Relaxed point defects in Ti2InN (P63/mmc)

Each is one defect in a periodic cell, named by the atoms that it adds and removes. Nearby atoms may have rearranged, and its site needn't be the most stable one. Unless it was free, the lattice is the bulk crystal's, which may come from another functional.

One interstitial Ga atom (GaIn18N18Ti36), relaxed in r2SCAN with the lattice free:
73
Lattice="4.648 8.0505 0 4.648 -8.0505 0 0 0 -14.066" pbc="T T T"
Ti 4.633 -4.461 -12.967
Ti 3.079 -1.784 -12.968
Ti 6.218 -1.803 -13.049
Ti 1.526 0.905 -12.968
Ti 4.632 0.905 -12.968
Ti 7.727 0.898 -12.967
Ti 3.079 3.633 -13.049
Ti 6.173 3.59 -12.967
Ti 4.588 6.247 -13.049
In 1.19 -1.082 -10.759
In 4.968 -1.082 -10.759
In 3.079 2.191 -10.759
In 4.606 -6.24 -10.545
In 3.079 -3.595 -10.545
In 6.153 -3.583 -10.54
In 7.727 -0.857 -10.54
In 6.2 1.811 -10.545
In 4.653 4.467 -10.54
Ga 3.079 0.009 -9.776
Ti 4.624 -4.466 -8.137
Ti 3.079 -1.833 -8.085
Ti 6.208 -1.798 -8.126
Ti 1.484 0.93 -8.085
Ti 4.674 0.93 -8.085
Ti 7.727 0.908 -8.137
Ti 3.079 3.622 -8.126
Ti 6.182 3.584 -8.137
Ti 4.598 6.253 -8.126
N 6.181 -5.34 -7.006
N 4.646 -2.681 -7.006
N 7.727 -2.675 -6.997
N 6.192 -0.003 -7.006
N 9.262 -0.003 -7.006
N 4.625 2.711 -7.006
N 7.727 2.692 -7.013
N 6.16 5.369 -7.006
N 3.079 0.009 -6.896
Ti 4.624 -6.25 -5.91
Ti 3.079 -3.574 -5.91
Ti 6.178 -3.569 -5.894
Ti 1.515 -0.894 -5.906
Ti 4.643 -0.894 -5.906
Ti 7.727 -0.886 -5.894
Ti 3.079 1.815 -5.906
Ti 6.182 1.8 -5.91
Ti 4.628 4.481 -5.894
In 4.621 -4.468 -3.52
In 3.079 -1.779 -3.514
In 6.18 -1.781 -3.511
In 1.531 0.903 -3.514
In 4.627 0.903 -3.514
In 7.727 0.912 -3.52
In 3.079 3.589 -3.511
In 6.185 3.583 -3.52
In 4.626 6.269 -3.511
Ti 6.158 -3.58 -1.151
Ti 7.727 -0.863 -1.151
Ti 4.648 4.47 -1.151
Ti 4.628 -6.252 -1.121
Ti 3.079 -3.57 -1.121
Ti 1.538 -0.881 -1.118
Ti 4.62 -0.881 -1.118
Ti 3.079 1.788 -1.118
Ti 6.178 1.798 -1.121
N 7.727 -2.675 -0.116
N 6.173 -5.36 -0.031
N 4.625 -2.678 -0.031
N 3.079 0.009 -0.001
N 6.178 0.014 -0.031
N 9.275 0.014 -0.031
N 4.633 2.691 -0.031
N 7.727 2.692 -0.014
N 6.181 5.373 -0.031
